Relaxed crystal structures

Li6Rh2ZnGe (Amm2), relaxed in PBE:
{"group": "Amm2", "cell": {"a": 4.324, "b": 4.311, "c": 16.25}, "sites": [["Rh", "2a", 0, 0, 0.249], ["Rh", "2b", 0.5, 0, 0.7512], ["Ge", "2a", 0, 0, 0.8272], ["Zn", "2b", 0.5, 0, 0.1628], ["Li", "2a", 0, 0, 0.6594], ["Li", "2b", 0.5, 0, 0.3339], ["Li", "2a", 0, 0, 0.429], ["Li", "2b", 0.5, 0, 0.5644], ["Li", "2a", 0, 0, 0.0556], ["Li", "2b", 0.5, 0, 0.9353]]}
